Relaxed structures: ScCu2N2Cl

Films of ScCu2N2Cl with (11-20) faces were cut to different thicknesses. Each has the bulk's composition, and bare surfaces. Indices refer to the conventional cell of the ordered crystal (P-6m2). The in-plane lattice was held at the bulk's, and all atoms relaxed.

The (11-20) surface of ScCu2N2Cl (P-6m2), 4.8 Å film, relaxed in r2SCAN:
18
Lattice="8.7273 0 0 0 5.5332 0 0 0 16.173" pbc="T T F"
Cl 0 3.157 5.893
Sc 4.364 4.939 6.438
N 3.037 0.877 6.639
N 5.69 0.877 6.639
Cu 1.963 2.421 6.761
Cu 6.765 2.421 6.761
Cl 0 0.467 8.087
Sc 4.364 1.937 8.087
N 2.982 3.657 8.087
N 5.745 3.657 8.087
Cu 2.159 5.349 8.087
Cu 6.568 5.349 8.087
Cu 1.963 2.421 9.412
Cu 6.765 2.421 9.412
N 3.037 0.877 9.534
N 5.69 0.877 9.534
Sc 4.364 4.939 9.735
Cl 0 3.157 10.281

The (11-20) surface of ScCu2N2Cl (P-6m2), 4.8 Å film, relaxed in PBEsol:
18
Lattice="8.6418 0 0 0 5.4959 0 0 0 16.173" pbc="T T F"
Cl 0 3.128 5.925
Sc 4.321 4.878 6.459
N 3.016 0.878 6.629
N 5.625 0.878 6.629
Cu 1.943 2.406 6.774
Cu 6.699 2.406 6.774
Cl 0 0.445 8.087
Sc 4.321 1.919 8.087
N 2.957 3.638 8.087
N 5.685 3.638 8.087
Cu 2.155 5.339 8.087
Cu 6.487 5.339 8.087
Cu 1.943 2.406 9.399
Cu 6.699 2.406 9.399
N 3.016 0.878 9.544
N 5.625 0.878 9.544
Sc 4.321 4.878 9.714
Cl 0 3.128 10.248

The (11-20) surface of ScCu2N2Cl (P-6m2), 6.3 Å film, relaxed in r2SCAN:
24
Lattice="8.7273 0 0 0 5.5332 0 0 0 17.7596" pbc="T T F"
Cl 0 3.007 5.802
Sc 4.364 4.94 6.505
N 3.024 0.894 6.721
N 5.703 0.894 6.721
Cu 1.919 2.423 6.798
Cu 6.808 2.423 6.798
Cl 0 0.163 7.816
N 2.973 3.698 7.919
N 5.755 3.698 7.919
Sc 4.364 1.991 7.965
Cu 2.204 5.456 8.217
Cu 6.523 5.456 8.217
Cu 2.204 2.69 9.542
Cu 6.523 2.69 9.542
N 2.973 0.931 9.84
N 5.755 0.931 9.84
Sc 4.364 4.757 9.794
Cl 0 2.93 9.944
N 3.024 3.66 11.039
N 5.703 3.66 11.039
Cu 1.919 5.19 10.961
Cu 6.808 5.19 10.961
Sc 4.364 2.174 11.255
Cl 0 0.24 11.957

The (11-20) surface of ScCu2N2Cl (P-6m2), 6.3 Å film, relaxed in PBEsol:
24
Lattice="8.6418 0 0 0 5.4959 0 0 0 17.7596" pbc="T T F"
Cl 0 2.941 5.864
Sc 4.321 4.89 6.529
N 3.002 0.898 6.711
N 5.64 0.898 6.711
Cu 1.917 2.42 6.833
Cu 6.725 2.42 6.833
Cl 0 0.067 7.78
N 2.949 3.694 7.937
N 5.692 3.694 7.937
Sc 4.321 1.971 7.989
Cu 2.181 5.457 8.226
Cu 6.461 5.457 8.226
Cu 2.181 2.709 9.534
Cu 6.461 2.709 9.534
N 2.949 0.946 9.823
N 5.692 0.946 9.823
Sc 4.321 4.719 9.771
Cl 0 2.815 9.98
Cu 1.917 5.168 10.927
Cu 6.725 5.168 10.927
N 3.002 3.646 11.048
N 5.64 3.646 11.048
Sc 4.321 2.142 11.23
Cl 0 0.193 11.896

The (11-20) surface of ScCu2N2Cl (P-6m2), 7.9 Å film, relaxed in r2SCAN:
30
Lattice="8.7273 0 0 0 5.5332 0 0 0 19.3461" pbc="T T F"
Cl 0 2.902 5.834
Sc 4.364 4.938 6.493
N 3.037 0.911 6.715
N 5.69 0.911 6.715
Cu 1.959 2.472 6.849
Cu 6.769 2.472 6.849
Cl 0 0.031 7.643
Sc 4.364 1.932 8.023
N 3.023 3.735 7.994
N 5.704 3.735 7.994
Cu 2.146 5.478 8.198
Cu 6.582 5.478 8.198
N 3.082 0.934 9.673
N 5.645 0.934 9.673
Cl 0 2.76 9.673
Cu 2.239 2.789 9.673
Cu 6.488 2.789 9.673
Sc 4.364 4.647 9.673
Cu 2.146 5.478 11.148
Cu 6.582 5.478 11.148
Sc 4.364 1.932 11.323
N 3.023 3.735 11.352
N 5.704 3.735 11.352
Cl 0 0.031 11.703
Cu 1.959 2.472 12.497
Cu 6.769 2.472 12.497
N 3.037 0.911 12.631
N 5.69 0.911 12.631
Sc 4.364 4.938 12.854
Cl 0 2.902 13.512

The (11-20) surface of ScCu2N2Cl (P-6m2), 7.9 Å film, relaxed in PBEsol:
30
Lattice="8.6418 0 0 0 5.4959 0 0 0 19.3461" pbc="T T F"
Cl 0 2.906 5.909
Sc 4.321 4.89 6.518
N 3.004 0.901 6.715
N 5.638 0.901 6.715
Cu 1.94 2.446 6.881
Cu 6.702 2.446 6.881
Cl 0 0.018 7.647
Sc 4.321 1.918 8.038
N 2.989 3.708 8.004
N 5.653 3.708 8.004
Cu 2.13 5.448 8.217
Cu 6.512 5.448 8.217
N 3.044 0.945 9.673
N 5.597 0.945 9.673
Cl 0 2.698 9.673
Cu 2.221 2.795 9.673
Cu 6.421 2.795 9.673
Sc 4.321 4.618 9.673
Cu 2.13 5.448 11.129
Cu 6.512 5.448 11.129
Sc 4.321 1.918 11.308
N 2.989 3.708 11.342
N 5.653 3.708 11.342
Cl 0 0.018 11.699
Cu 1.94 2.446 12.465
Cu 6.702 2.446 12.465
N 3.004 0.901 12.631
N 5.638 0.901 12.631
Sc 4.321 4.89 12.829
Cl 0 2.906 13.437

The (11-20) surface of ScCu2N2Cl (P-6m2), 9.5 Å film, relaxed in r2SCAN:
36
Lattice="8.7273 0 0 0 5.5332 0 0 0 20.9326" pbc="T T F"
Cl 0 2.902 5.801
Sc 4.364 4.957 6.49
N 3.035 0.924 6.734
N 5.692 0.924 6.734
Cu 1.955 2.493 6.858
Cu 6.772 2.493 6.858
Cl 0 0.047 7.587
Sc 4.364 1.942 8.028
N 3.013 3.743 7.988
N 5.715 3.743 7.988
Cu 2.137 5.486 8.209
Cu 6.59 5.486 8.209
Cl 0 2.787 9.467
N 3.064 0.906 9.718
N 5.664 0.906 9.718
Cu 2.21 2.722 9.69
Cu 6.517 2.722 9.69
Sc 4.364 4.619 9.654
N 3.064 3.672 11.215
N 5.664 3.672 11.215
Cu 2.21 5.489 11.242
Cu 6.517 5.489 11.242
Sc 4.364 1.852 11.279
Cl 0 0.02 11.466
Cu 2.137 2.719 12.724
Cu 6.59 2.719 12.724
N 3.013 0.976 12.944
N 5.715 0.976 12.944
Sc 4.364 4.708 12.904
Cl 0 2.814 13.345
Cu 1.955 5.259 14.075
Cu 6.772 5.259 14.075
N 3.035 3.691 14.199
N 5.692 3.691 14.199
Sc 4.364 2.19 14.442
Cl 0 0.135 15.131

The (11-20) surface of ScCu2N2Cl (P-6m2), 9.5 Å film, relaxed in PBEsol:
36
Lattice="8.6418 0 0 0 5.4959 0 0 0 20.9326" pbc="T T F"
Cl 0 2.907 5.879
Sc 4.321 4.907 6.514
N 3.004 0.912 6.73
N 5.638 0.912 6.73
Cu 1.936 2.461 6.89
Cu 6.705 2.461 6.89
Cl 0 0.037 7.614
Sc 4.321 1.924 8.047
N 2.982 3.713 8.004
N 5.66 3.713 8.004
Cu 2.129 5.451 8.22
Cu 6.513 5.451 8.22
Cl 0 2.725 9.459
N 3.025 0.917 9.714
N 5.617 0.917 9.714
Cu 2.197 2.729 9.695
Cu 6.445 2.729 9.695
Sc 4.321 4.596 9.662
N 3.025 3.665 11.219
N 5.617 3.665 11.219
Cu 2.197 5.477 11.237
Cu 6.445 5.477 11.237
Sc 4.321 1.848 11.27
Cl 0 5.473 11.474
Cu 2.129 2.703 12.712
Cu 6.513 2.703 12.712
N 2.982 0.965 12.928
N 5.66 0.965 12.928
Sc 4.321 4.672 12.885
Cl 0 2.785 13.318
Cu 1.936 5.209 14.042
Cu 6.705 5.209 14.042
N 3.004 3.66 14.203
N 5.638 3.66 14.203
Sc 4.321 2.159 14.419
Cl 0 0.16 15.053
